Relaxed surfaces of CsSb9Te7Nb8Hf8Si16 (Cm)

Miller indices refer to the conventional cell with roughly a = 10.3 Å, b = 10.3 Å, c = 21.2 Å, beta = 97.2°. A slab's termination, or an adsorbate's site, needn't be the most stable one. Unless it was free, the lattice is the bulk crystal's, which may come from another functional.

A (001) slab (1 Cs, 8 Hf, 8 Nb, 9 Sb, 16 Si and 7 Te atoms), relaxed in r2SCAN+rVV10 with the first 28 atoms held:
49
Lattice="7.2803 0 0 -0.0001 7.2803 0 0 0 34.5077" pbc="T T F"
Hf 1.808 1.808 12.487
Hf 5.475 1.811 12.462
Hf 1.811 5.475 12.462
Nb 5.472 5.472 12.577
Si 3.639 1.806 14.534
Si 1.806 3.639 14.534
Si 5.474 3.652 14.536
Si 3.652 5.474 14.536
Si 7.273 5.456 14.548
Si 5.456 7.273 14.548
Si 1.825 0.003 14.551
Si 0.003 1.825 14.551
Nb 7.279 3.641 16.543
Nb 3.641 7.279 16.543
Nb 7.278 7.278 16.549
Hf 3.638 3.638 16.552
Sb 1.8 1.8 17.758
Sb 5.48 1.8 17.757
Sb 1.8 5.48 17.757
Sb 5.478 5.478 17.759
Sb 3.64 3.64 19.638
Sb 7.279 3.64 19.633
Sb 3.64 7.279 19.633
Sb 7.279 7.279 19.642
Nb 1.816 1.816 20.84
Nb 5.463 1.816 20.841
Nb 1.816 5.463 20.841
Nb 5.463 5.463 20.842
Cs 5.489 5.489 8.426
Te 3.666 3.666 11.086
Te 7.255 3.67 11.091
Sb 7.249 7.25 11.094
Te 3.67 7.255 11.091
Si 1.819 0 22.82
Si 5.46 0 22.82
Si 0 1.819 22.82
Si 3.639 1.819 22.819
Si 1.819 3.639 22.819
Si 5.46 3.64 22.819
Si -0.001 5.46 22.82
Si 3.64 5.46 22.819
Hf 0 0 24.899
Hf 3.64 0 24.898
Hf 0 3.64 24.898
Hf 3.64 3.64 24.897
Te 1.82 1.82 26.316
Te 5.46 1.82 26.316
Te 1.82 5.46 26.316
Te 5.46 5.46 26.315

A (021) slab (3 Cs, 24 Hf, 24 Nb, 27 Sb, 48 Si and 21 Te atoms), relaxed in r2SCAN+rVV10 with the first 61 atoms held:
147
Lattice="10.2958 0 0 2.5292 21.6904 0 0 0 31.2346" pbc="T T F"
Sb 5.146 2.154 12.758
Sb 10.295 2.151 12.757
Si 3.835 18.579 12.798
Si 6.382 18.591 12.797
Si 8.97 18.594 12.802
Si 11.527 18.575 12.805
Nb 2.577 3.32 13.043
Nb 7.716 3.318 13.042
Te 5.107 14.941 13.191
Te 10.255 14.922 13.269
Hf 7.681 16.263 13.538
Hf 2.533 16.255 13.571
Hf 10.295 7.236 14
Hf 5.147 7.252 14.004
Te 2.575 8.638 14.342
Te 7.719 8.639 14.343
Nb 5.103 20.223 14.521
Nb 10.251 20.223 14.525
Si 1.288 4.932 14.763
Si 3.86 4.936 14.762
Si 6.434 4.935 14.761
Si 9.006 4.932 14.762
Sb 2.529 21.396 14.839
Sb 7.677 21.41 14.784
Cs 10.303 11.498 15.041
Sb 2.573 1.535 15.256
Sb 7.721 1.534 15.257
Si 3.822 17.983 15.299
Si 6.379 17.969 15.287
Si 8.983 17.969 15.295
Si 11.53 17.979 15.302
Nb 5.147 2.71 15.539
Nb 10.295 2.708 15.548
Sb 2.475 14.341 15.736
Te 7.722 14.315 15.729
Hf 5.086 15.672 16.061
Nb 10.268 15.76 16.082
Hf 2.573 6.642 16.504
Hf 7.721 6.642 16.504
Te 5.147 8.028 16.841
Te 10.295 8.027 16.844
Nb 2.526 19.618 17.025
Hf 7.675 19.622 17.026
Si 1.286 4.324 17.264
Si 3.858 4.321 17.262
Si 6.436 4.322 17.261
Si 9.008 4.324 17.264
Sb 5.075 20.793 17.312
Sb 10.276 20.793 17.312
Sb 5.147 0.929 17.758
Sb 10.294 0.933 17.759
Si 3.822 17.372 17.802
Si 6.379 17.353 17.806
Si 8.983 17.357 17.799
Si 11.53 17.369 17.798
Nb 2.568 2.096 18.043
Nb 7.725 2.098 18.044
Te 10.255 13.719 18.192
Te 5.107 13.7 18.27
Hf 2.533 15.041 18.539
Hf 7.681 15.033 18.571
Te 10.265 16.948 7.834
Te 5.095 16.861 7.902
Te 2.588 9.198 8.588
Te 7.703 9.198 8.588
Hf 2.531 17.507 8.837
Hf 7.681 17.477 8.85
Hf 5.146 8.227 9.269
Hf 10.294 8.26 9.262
Sb 10.3 0.823 9.475
Sb 5.151 0.77 9.571
Cs 5.179 12.701 9.646
Nb 5.094 21.413 9.685
Nb 10.265 21.412 9.686
Si 1.292 5.991 9.821
Si 3.843 5.977 9.83
Si 6.45 5.978 9.829
Si 9 5.99 9.821
Sb 2.579 2.827 10.105
Sb 7.715 2.829 10.11
Si 3.834 19.256 10.348
Si 6.389 19.269 10.359
Si 8.956 19.277 10.364
Si 11.536 19.256 10.356
Nb 5.147 3.844 10.629
Nb 10.295 3.843 10.616
Te 2.57 15.45 10.677
Sb 7.634 15.469 10.705
Hf 10.233 16.898 11.049
Nb 5.116 16.992 11.086
Hf 2.573 7.802 11.487
Hf 7.72 7.802 11.488
Te 5.146 9.332 11.805
Te 10.294 9.328 11.797
Hf 2.531 20.892 12.062
Nb 7.672 20.868 12.075
Sb 2.603 0.411 12.301
Sb 7.692 0.41 12.301
Si 1.273 5.513 12.267
Si 3.873 5.518 12.271
Si 6.42 5.517 12.27
Si 9.02 5.513 12.266
Hf 5.146 6.036 19.055
Hf 10.293 6.038 19.067
Te 2.568 7.399 19.366
Te 7.722 7.404 19.367
Nb 5.085 19.038 19.512
Nb 10.257 19.03 19.519
Si 3.858 3.693 19.74
Si 6.433 3.693 19.741
Si 1.296 3.688 19.765
Si 8.995 3.688 19.767
Sb 2.522 20.226 19.861
Sb 7.674 20.243 19.921
Si 3.812 16.831 20.248
Si 6.38 16.83 20.186
Si 8.957 16.821 20.21
Sb 2.579 0.24 20.257
Sb 7.708 0.24 20.26
Cs 5.085 10.283 20.283
Si 11.535 16.813 20.274
Nb 5.145 1.493 20.509
Nb 10.292 1.474 20.497
Te 2.583 13.23 20.913
Hf 10.312 14.551 20.969
Nb 5.058 14.698 20.954
Hf 2.568 5.386 21.461
Hf 7.723 5.387 21.46
Sb 7.628 13.846 21.631
Nb 7.656 18.357 21.903
Te 10.293 6.537 22.027
Te 5.145 6.63 21.995
Hf 2.489 18.445 22.104
Si 1.298 3.059 22.222
Si 3.83 3.086 22.191
Si 6.458 3.088 22.192
Si 8.992 3.06 22.219
Sb 5.167 19.486 22.51
Sb 10.132 19.532 22.525
Si 3.857 16.161 22.629
Si 6.36 16.285 22.571
Si 8.916 16.261 22.599
Si 11.437 16.208 22.684
Nb 2.549 0.948 22.844
Nb 7.732 0.951 22.849
Sb 2.523 21.574 23.008
Sb 5.14 0.714 23.455

A (001) slab (2 Cs, 16 Hf, 16 Nb, 18 Sb, 32 Si and 14 Te atoms), relaxed in r2SCAN+rVV10 with the first 80 atoms held:
98
Lattice="7.2803 0 0 0.0001 14.5606 0 0 0 37.4507" pbc="T T F"
Hf 1.811 1.806 12.462
Hf 1.808 5.472 12.487
Hf 5.475 5.469 12.462
Hf 1.811 9.086 12.462
Hf 5.475 12.75 12.462
Hf 1.808 12.753 12.487
Nb 5.472 1.808 12.577
Nb 5.472 9.088 12.577
Si 5.456 0.007 14.548
Si 3.652 1.806 14.536
Si 7.273 1.824 14.548
Si 1.806 3.641 14.534
Si 5.474 3.628 14.536
Si 3.639 5.475 14.534
Si 5.456 7.287 14.548
Si 3.652 9.086 14.536
Si 7.273 9.104 14.548
Si 1.806 10.921 14.534
Si 5.475 10.909 14.536
Si 3.639 12.755 14.534
Si 0.003 5.455 14.551
Si 1.825 7.277 14.551
Si 0.003 12.735 14.551
Si 1.825 14.558 14.551
Nb 3.641 0.001 16.543
Nb 7.278 0.002 16.549
Nb 7.279 3.639 16.543
Nb 3.642 7.282 16.543
Nb 7.278 7.283 16.549
Nb 7.279 10.919 16.543
Hf 3.638 3.642 16.552
Hf 3.639 10.922 16.552
Sb 1.8 1.8 17.757
Sb 5.478 1.803 17.759
Sb 1.8 5.48 17.758
Sb 5.48 5.48 17.757
Sb 1.8 9.081 17.757
Sb 5.478 9.083 17.759
Sb 1.8 12.761 17.758
Sb 5.48 12.761 17.757
Sb 3.64 0.001 19.633
Sb 7.279 0.001 19.642
Sb 3.64 3.641 19.638
Sb 7.279 3.64 19.633
Sb 3.64 7.281 19.633
Sb 7.279 7.282 19.642
Sb 3.64 10.921 19.638
Sb 7.279 10.921 19.633
Nb 1.816 1.818 20.841
Nb 5.463 1.818 20.842
Nb 1.816 5.464 20.84
Nb 5.463 5.464 20.841
Nb 1.816 9.098 20.841
Nb 5.463 9.098 20.842
Nb 1.816 12.745 20.84
Nb 5.463 12.744 20.841
Si 1.819 0 22.819
Si 5.46 0.001 22.819
Si 3.64 1.819 22.816
Si 7.279 1.82 22.819
Si 1.818 3.642 22.816
Si 5.462 3.64 22.816
Si 0 5.462 22.819
Si 3.639 5.462 22.816
Si 1.819 7.28 22.819
Si 5.46 7.281 22.819
Si 3.64 9.099 22.816
Si 7.279 9.1 22.819
Si 1.818 10.922 22.816
Si 5.462 10.92 22.816
Si 0 12.742 22.819
Si 3.639 12.743 22.816
Hf 0 0 24.89
Hf 3.639 0.001 24.89
Hf -0.001 3.641 24.89
Hf 3.639 3.641 24.873
Hf 0 7.281 24.89
Hf 3.639 7.281 24.89
Hf 0 10.921 24.89
Hf 3.639 10.921 24.873
Cs 5.491 1.783 8.338
Te 3.673 0.026 11.095
Sb 7.248 0.037 11.104
Te 3.67 3.61 11.084
Te 7.253 3.606 11.092
Te 3.674 7.31 11.096
Sb 7.236 7.321 11.14
Te 3.674 10.887 11.093
Te 7.251 10.886 11.099
Te 1.82 1.82 26.312
Te 5.459 1.82 26.312
Te 1.82 5.461 26.313
Te 5.459 5.462 26.312
Te 1.818 9.102 26.325
Te 5.461 9.101 26.325
Te 1.819 12.741 26.326
Te 5.461 12.741 26.325
Cs 3.643 10.921 29.063

A (22-3) slab (4 Cs, 32 Hf, 32 Nb, 36 Sb, 64 Si and 28 Te atoms), relaxed in r2SCAN+rVV10 with the first 79 atoms held:
196
Lattice="7.2803 0 0 3.5767 45.8787 0 0 0 29.8143" pbc="T T F"
Sb 3.64 2.317 12.503
Sb 7.279 2.312 12.505
Sb 5.427 25.26 12.501
Sb 9.068 25.251 12.505
Te 1.82 15.978 12.568
Te 5.402 15.983 12.566
Si 5.422 19.86 12.841
Si 3.58 42.806 12.847
Si 7.216 42.783 12.836
Si 3.64 5.957 12.92
Si 7.279 5.959 12.918
Si 1.8 19.857 12.862
Si 5.428 28.897 12.917
Si 9.067 28.894 12.917
Nb 3.621 18.056 13.634
Hf 5.385 40.903 13.648
Nb 1.816 4.143 13.702
Nb 5.463 4.143 13.702
Hf 7.24 17.951 13.682
Nb 1.79 22.413 13.726
Nb 5.426 22.418 13.723
Nb 3.611 27.08 13.696
Nb 7.244 27.079 13.696
Hf 9.051 40.881 13.661
Nb 3.575 45.353 13.729
Hf 7.215 45.361 13.722
Hf 3.639 8.58 13.77
Hf 7.28 8.58 13.771
Hf 5.428 31.519 13.77
Hf 9.068 31.504 13.777
Si 3.604 20.578 14.51
Si 7.254 20.585 14.517
Si 5.382 43.507 14.521
Si 9.051 43.515 14.531
Si 1.819 6.678 14.59
Si 5.46 6.678 14.589
Si 3.61 29.615 14.591
Si 7.246 29.614 14.589
Sb 1.8 1.317 14.937
Sb 5.478 1.317 14.934
Te 1.818 10.611 14.877
Te 5.46 10.609 14.877
Sb 3.628 24.241 14.901
Sb 7.228 24.241 14.9
Te 3.609 33.55 14.88
Te 7.247 33.55 14.879
Cs 3.645 14.036 15.391
Sb 3.64 3.751 15.848
Sb 7.279 3.76 15.844
Sb 5.39 17.414 15.837
Sb 5.427 26.691 15.849
Sb 9.068 26.696 15.847
Te 1.819 17.4 15.857
Te 3.551 40.362 15.909
Te 7.248 40.356 15.912
Si 1.787 21.282 16.18
Si 5.431 21.306 16.191
Si 3.57 44.238 16.184
Si 7.229 44.235 16.205
Si 3.639 7.394 16.261
Si 7.28 7.397 16.26
Si 5.427 30.337 16.261
Si 9.069 30.335 16.264
Nb 1.816 5.578 17.04
Nb 5.463 5.58 17.04
Hf 3.623 19.381 17.004
Hf 7.236 19.403 16.991
Nb 3.611 28.522 17.045
Nb 7.245 28.522 17.046
Hf 5.388 42.329 17.026
Nb 9.049 42.435 16.978
Nb 3.641 0.912 17.07
Nb 7.278 0.918 17.066
Hf 3.639 10.004 17.12
Hf 7.28 10.019 17.114
Nb 5.427 23.853 17.072
Hf 9.067 23.861 17.066
Hf 5.428 32.958 17.114
Hf 9.068 32.959 17.114
Te 3.644 39.491 8.058
Te 5.463 7.545 8.21
Sb 5.432 16.557 8.158
Te 7.241 30.34 8.2
Sb 9.034 43.565 8.276
Te 7.411 37.904 8.875
Sb 3.651 0.801 8.999
Sb 7.254 0.805 9.021
Sb 9.06 23.787 9.019
Te 1.777 14.606 9.129
Sb 5.429 23.64 9.087
Si 5.401 18.77 9.365
Cs 5.451 12.547 9.49
Si 1.794 18.512 9.565
Si 3.389 41.509 9.608
Si 7.333 41.549 9.643
Si 3.655 4.488 9.698
Si 7.265 4.48 9.699
Si 5.446 27.41 9.711
Si 9.045 27.416 9.713
Hf 5.517 39.573 10.197
Hf 3.523 16.557 10.339
Hf 7.341 16.555 10.321
Nb 9.004 39.698 10.33
Nb 1.815 2.699 10.416
Nb 5.458 2.678 10.421
Hf 3.747 7.115 10.422
Hf 7.172 7.115 10.418
Hf 1.796 21.013 10.359
Nb 3.613 25.615 10.409
Nb 7.244 25.608 10.418
Hf 5.534 30.039 10.415
Hf 8.958 30.038 10.418
Nb 3.545 43.944 10.43
Nb 5.426 20.964 10.516
Nb 7.242 43.967 10.489
Si 7.252 19.144 11.143
Si 5.392 42.147 11.099
Si 1.819 5.22 11.174
Si 3.609 19.141 11.161
Si 3.606 28.151 11.175
Si 5.458 5.193 11.272
Te 1.819 9.113 11.304
Si 7.246 28.125 11.276
Te 3.606 32.034 11.312
Si 9.01 42.173 11.291
Sb 5.374 45.814 11.418
Sb 3.616 22.865 11.492
Sb 7.244 22.859 11.498
Sb 9.061 45.812 11.498
Te 5.461 9.19 11.6
Te 7.243 32.107 11.583
Cs 9.005 35.548 11.662
Sb 3.596 38.956 12.266
Te 7.24 38.915 12.513
Si 3.629 22.031 17.808
Si 7.23 22.034 17.814
Si 5.394 44.995 17.788
Si 9.036 44.975 17.793
Si 1.817 8.076 17.908
Si 5.465 8.096 17.903
Si 3.608 31.022 17.914
Si 7.247 31.034 17.928
Te 1.821 12.026 18.247
Te 3.608 34.951 18.22
Sb 5.461 2.728 18.319
Sb 1.823 2.751 18.252
Sb 3.629 25.702 18.291
Sb 7.226 25.697 18.296
Te 5.455 12.101 18.474
Te 7.238 35.046 18.486
Cs 9.269 38.357 18.919
Sb 3.679 5.133 19.303
Sb 7.23 5.066 19.297
Sb 5.444 28.077 19.276
Sb 9.049 28.059 19.264
Te 7.258 41.74 19.326
Sb 3.536 41.785 19.256
Te 1.811 18.89 19.37
Te 5.399 18.866 19.4
Si 5.418 22.794 19.51
Si 3.576 45.71 19.487
Si 7.222 45.72 19.54
Si 3.634 8.728 19.598
Si 7.295 8.759 19.578
Si 1.795 22.78 19.555
Si 5.424 31.696 19.61
Si 9.067 31.693 19.604
Nb 3.623 20.997 20.096
Hf 5.381 43.773 20.104
Nb 5.504 7.031 20.234
Hf 7.231 20.9 20.205
Hf 9.049 43.838 20.162
Nb 1.778 6.921 20.273
Nb 3.595 29.88 20.264
Nb 7.257 29.945 20.317
Nb 7.361 2.296 20.362
Nb 5.427 25.325 20.391
Nb 9.07 25.308 20.379
Hf 3.564 2.365 20.494
Hf 3.504 11.266 20.467
Hf 7.413 11.283 20.459
Hf 5.276 34.226 20.463
Hf 9.193 34.207 20.459
Si 1.762 0.39 21.061
Si 5.532 0.468 21.132
Si 3.621 23.391 21.071
Si 7.232 23.43 21.083
Si 1.819 9.306 21.159
Si 5.467 9.362 21.235
Si 3.602 32.249 21.181
Si 7.238 32.336 21.265
Sb 3.6 27.245 21.699
Sb 7.251 27.244 21.715
Sb 1.646 4.323 21.762
Te 3.563 35.935 21.97
Te 1.819 12.785 22.13

A (021) slab (3 Cs, 24 Hf, 24 Nb, 27 Sb, 48 Si and 21 Te atoms), relaxed in r2SCAN+rVV10 with the first 56 atoms held:
147
Lattice="10.2958 0 0 2.5292 21.6904 0 0 0 30.9534" pbc="T T F"
Te 5.107 13.7 12.461
Hf 2.533 15.041 12.729
Hf 7.681 15.033 12.762
Hf 5.147 6.014 13.191
Hf 10.295 6.03 13.195
Te 2.572 7.417 13.534
Te 7.723 7.416 13.533
Nb 5.103 19.001 13.716
Nb 10.251 19.002 13.712
Si 1.286 3.713 13.953
Si 3.858 3.71 13.953
Si 6.436 3.711 13.954
Si 9.008 3.714 13.953
Sb 2.529 20.188 13.975
Sb 7.677 20.174 14.03
Cs 5.155 10.276 14.232
Sb 2.573 0.313 14.448
Sb 7.721 0.313 14.447
Si 3.835 16.747 14.487
Si 11.527 16.747 14.478
Si 6.382 16.757 14.493
Si 8.97 16.762 14.49
Nb 5.147 1.486 14.739
Nb 10.295 1.488 14.73
Te 2.574 13.093 14.92
Sb 7.623 13.12 14.927
Nb 5.12 14.538 15.273
Hf 10.234 14.451 15.252
Hf 2.573 5.42 15.695
Hf 7.721 5.42 15.696
Te 5.147 6.805 16.035
Te 10.295 6.806 16.033
Hf 2.527 18.4 16.217
Nb 7.674 18.397 16.216
Si 1.288 3.1 16.452
Si 3.86 3.103 16.455
Si 6.434 3.102 16.455
Si 9.006 3.1 16.453
Sb 5.128 19.572 16.503
Sb 10.223 19.571 16.503
Sb 2.529 21.398 16.949
Si 3.835 16.136 16.99
Si 6.382 16.147 16.989
Si 11.527 16.132 16.997
Si 8.97 16.15 16.994
Sb 7.675 21.401 16.95
Nb 2.577 0.876 17.235
Nb 7.716 0.875 17.235
Te 5.107 12.498 17.383
Te 10.255 12.478 17.462
Hf 7.681 13.819 17.73
Hf 2.533 13.811 17.763
Hf 5.147 4.808 18.196
Hf 10.295 4.792 18.192
Te 2.575 6.194 18.534
Te 7.719 6.196 18.535
Te 2.561 7.934 7.775
Te 7.739 7.962 7.785
Hf 5.148 7.005 8.453
Hf 10.299 6.977 8.459
Sb 7.663 21.24 8.619
Sb 2.511 21.121 8.717
Nb 5.103 20.127 8.901
Nb 10.225 20.12 8.905
Si 1.304 4.73 9.029
Si 3.854 4.738 9.019
Si 6.442 4.74 9.019
Si 8.993 4.731 9.028
Cs 9.81 11.431 9.127
Sb 2.564 1.588 9.31
Sb 7.73 1.576 9.302
Sb 2.487 15.254 9.502
Si 6.313 17.972 9.507
Si 3.82 18.013 9.573
Si 9.02 17.953 9.562
Si 11.497 18.017 9.593
Nb 5.148 2.591 9.812
Nb 10.293 2.598 9.827
Te 7.732 14.581 9.781
Hf 5.142 15.682 10.369
Nb 10.247 15.811 10.409
Hf 2.577 6.555 10.678
Hf 7.72 6.556 10.679
Te 5.149 8.091 10.983
Te 10.3 8.084 10.996
Hf 7.655 19.633 11.195
Nb 2.52 19.608 11.271
Si 1.269 4.273 11.469
Si 3.874 4.266 11.464
Si 6.42 4.268 11.463
Si 9.023 4.273 11.469
Sb 5.064 20.85 11.492
Sb 10.27 20.843 11.493
Sb 5.145 0.876 11.943
Sb 10.289 0.864 11.931
Si 3.83 17.39 12.027
Si 6.38 17.379 12.026
Si 8.967 17.389 12.03
Si 11.521 17.394 12.04
Nb 2.563 2.066 12.242
Nb 7.725 2.068 12.242
Te 10.3 13.687 12.323
Nb 5.109 17.796 18.709
Nb 10.249 17.796 18.712
Si 1.289 2.469 18.924
Si 3.85 2.469 18.945
Si 6.445 2.47 18.944
Si 9.005 2.468 18.924
Sb 7.678 19.021 19.025
Sb 2.53 19.02 19.085
Si 3.807 15.571 19.454
Si 6.42 15.576 19.493
Si 8.963 15.57 19.505
Si 11.534 15.56 19.46
Sb 5.095 20.703 19.452
Sb 10.259 20.704 19.451
Nb 5.148 0.26 19.685
Nb 10.297 0.273 19.696
Cs 10.287 8.947 19.761
Sb 2.511 11.775 19.85
Te 7.706 11.784 19.911
Nb 10.28 13.353 20.239
Hf 5.092 13.266 20.269
Hf 2.58 4.18 20.627
Hf 7.716 4.18 20.627
Nb 2.528 17.186 21.104
Te 5.148 5.336 21.171
Te 10.296 5.377 21.172
Hf 7.684 17.322 21.238
Si 1.308 1.878 21.373
Si 3.853 1.857 21.392
Si 6.442 1.857 21.391
Si 8.987 1.878 21.372
Sb 5.014 18.346 21.698
Sb 10.346 18.349 21.703
Si 9.02 15.045 21.919
Si 11.525 15.048 21.873
Si 3.818 15.082 21.871
Si 6.369 15.068 21.901
Nb 5.119 21.444 22.036
Nb 10.233 21.443 22.037
Sb 7.676 20.43 22.258
Hf 2.538 12.741 22.386
Hf 7.679 12.799 22.461
Sb 2.528 21.2 22.64
Te 10.248 11.835 23.028
Te 5.117 11.886 23.144

A (021) slab (4 Cs, 32 Hf, 32 Nb, 36 Sb, 64 Si and 28 Te atoms), relaxed in r2SCAN+rVV10 with the first 57 atoms held:
196
Lattice="10.2958 0 0 2.5292 21.6904 0 0 0 35.9543" pbc="T T F"
Te 2.574 13.093 14.92
Sb 7.623 13.12 14.927
Nb 5.12 14.538 15.273
Hf 10.234 14.451 15.252
Hf 2.573 5.42 15.695
Hf 7.721 5.42 15.696
Te 5.147 6.805 16.035
Te 10.295 6.806 16.033
Hf 2.527 18.4 16.217
Nb 7.674 18.397 16.216
Si 1.288 3.1 16.452
Si 3.86 3.103 16.455
Si 6.434 3.102 16.455
Si 9.006 3.1 16.453
Sb 5.128 19.572 16.503
Sb 10.223 19.571 16.503
Sb 2.529 21.398 16.949
Si 3.835 16.136 16.99
Si 6.382 16.147 16.989
Si 11.527 16.132 16.997
Si 8.97 16.15 16.994
Sb 7.675 21.401 16.95
Nb 2.577 0.876 17.235
Nb 7.716 0.875 17.235
Te 5.107 12.498 17.383
Te 10.255 12.478 17.462
Hf 7.681 13.819 17.73
Hf 2.533 13.811 17.763
Hf 5.147 4.808 18.196
Hf 10.295 4.792 18.192
Te 2.575 6.194 18.534
Te 7.719 6.196 18.535
Nb 5.103 17.78 18.713
Nb 10.251 17.779 18.717
Si 1.288 2.489 18.955
Si 3.86 2.492 18.954
Si 6.434 2.492 18.954
Si 9.006 2.489 18.954
Sb 2.529 18.953 19.031
Sb 7.677 18.966 18.976
Cs 10.303 9.055 19.233
Sb 5.102 20.781 19.448
Sb 10.25 20.781 19.449
Si 3.822 15.54 19.491
Si 6.379 15.525 19.479
Si 8.983 15.525 19.487
Si 11.53 15.535 19.494
Nb 5.147 0.266 19.731
Nb 10.295 0.264 19.74
Sb 2.475 11.898 19.928
Te 7.722 11.871 19.921
Hf 5.086 13.229 20.253
Nb 10.268 13.317 20.274
Hf 2.573 4.198 20.697
Hf 7.721 4.198 20.696
Te 5.147 5.584 21.033
Te 10.295 5.583 21.036
Te 2.563 7.889 7.737
Te 7.737 7.926 7.751
Hf 10.3 6.938 8.424
Hf 5.147 6.971 8.428
Sb 7.665 21.248 8.624
Sb 2.511 21.123 8.73
Nb 5.106 20.136 8.912
Nb 10.225 20.127 8.919
Si 1.301 4.693 9.01
Si 3.856 4.702 9.001
Si 6.438 4.704 9
Si 8.995 4.695 9.007
Cs 9.661 11.387 9.165
Sb 7.73 1.55 9.309
Sb 2.562 1.559 9.317
Sb 2.487 15.289 9.484
Si 6.32 17.98 9.515
Si 3.815 18.029 9.584
Si 9.018 17.961 9.57
Si 11.502 18.032 9.603
Nb 5.147 2.564 9.805
Nb 10.292 2.571 9.823
Te 7.735 14.6 9.755
Hf 5.14 15.697 10.367
Nb 10.252 15.826 10.418
Hf 2.577 6.523 10.641
Hf 7.72 6.524 10.641
Te 10.302 8.046 10.961
Te 5.148 8.065 10.954
Hf 7.654 19.634 11.201
Nb 2.52 19.617 11.288
Si 6.419 4.246 11.45
Si 3.874 4.244 11.452
Si 1.268 4.25 11.458
Si 9.023 4.251 11.457
Sb 5.064 20.844 11.508
Sb 10.269 20.837 11.513
Sb 10.288 0.857 11.941
Sb 5.144 0.867 11.951
Si 3.835 17.407 12.033
Si 6.379 17.382 12.03
Si 8.971 17.395 12.039
Si 11.515 17.416 12.051
Nb 2.563 2.049 12.25
Nb 7.722 2.051 12.25
Te 10.31 13.686 12.315
Te 5.07 13.673 12.416
Hf 7.695 15.021 12.713
Hf 2.533 15.082 12.688
Hf 5.147 5.992 13.18
Hf 10.294 6.01 13.189
Te 2.575 7.386 13.465
Te 7.719 7.387 13.463
Nb 5.105 19.004 13.746
Nb 10.241 19.008 13.754
Si 1.287 3.69 13.946
Si 3.855 3.688 13.947
Si 6.437 3.688 13.947
Si 9.004 3.69 13.945
Sb 2.526 20.193 13.998
Sb 7.674 20.178 14.029
Cs 5.149 10.257 14.298
Sb 2.571 0.306 14.472
Sb 7.718 0.309 14.471
Si 3.828 16.748 14.494
Si 11.54 16.744 14.488
Si 6.384 16.754 14.493
Si 8.967 16.758 14.499
Nb 5.145 1.481 14.747
Nb 10.293 1.483 14.738
Nb 2.526 17.175 21.216
Hf 7.675 17.177 21.228
Si 1.279 1.88 21.459
Si 3.858 1.879 21.451
Si 6.436 1.879 21.451
Si 9.014 1.88 21.458
Sb 5.074 18.346 21.49
Sb 10.278 18.346 21.488
Sb 2.528 20.165 21.935
Sb 7.677 20.164 21.928
Si 3.823 14.948 22.001
Si 6.37 14.924 22.001
Si 8.995 14.933 21.991
Si 11.532 14.947 21.995
Nb 5.099 21.339 22.206
Nb 10.254 21.34 22.207
Te 10.265 11.295 22.4
Te 5.091 11.256 22.492
Hf 2.536 12.611 22.729
Hf 7.675 12.582 22.723
Hf 5.148 3.589 23.237
Hf 10.295 3.596 23.251
Te 2.574 4.961 23.555
Te 7.72 4.962 23.555
Nb 5.102 16.581 23.714
Nb 10.256 16.581 23.711
Si 1.299 1.239 23.943
Si 3.857 1.241 23.919
Si 6.438 1.242 23.92
Si 8.996 1.239 23.944
Sb 2.531 17.798 24.025
Sb 7.677 17.799 24.088
Si 8.951 14.347 24.447
Sb 5.111 19.483 24.437
Sb 10.243 19.482 24.438
Si 6.387 14.334 24.456
Si 3.812 14.356 24.511
Si 11.568 14.361 24.499
Nb 2.529 20.721 24.676
Nb 7.678 20.735 24.683
Cs 5.136 7.729 24.796
Sb 7.658 10.562 24.829
Te 2.556 10.574 24.917
Nb 5.127 12.136 25.246
Hf 10.241 12.051 25.27
Hf 2.568 2.939 25.637
Hf 7.727 2.94 25.637
Nb 7.675 15.963 26.1
Te 5.147 4.138 26.201
Te 10.295 4.097 26.204
Hf 2.533 16.103 26.244
Si 1.292 0.621 26.39
Si 3.842 0.641 26.368
Si 6.453 0.641 26.369
Si 9.003 0.621 26.391
Sb 5.198 17.12 26.702
Sb 10.159 17.118 26.7
Si 3.874 13.83 26.926
Si 6.376 13.83 26.875
Si 8.966 13.861 26.867
Si 11.51 13.852 26.909
Nb 5.085 20.209 27.025
Nb 10.267 20.209 27.024
Sb 2.528 19.206 27.248
Hf 7.682 11.515 27.369
Hf 2.527 11.585 27.47
Sb 7.676 19.948 27.615
Te 5.099 10.609 28.024
Te 10.259 10.655 28.134
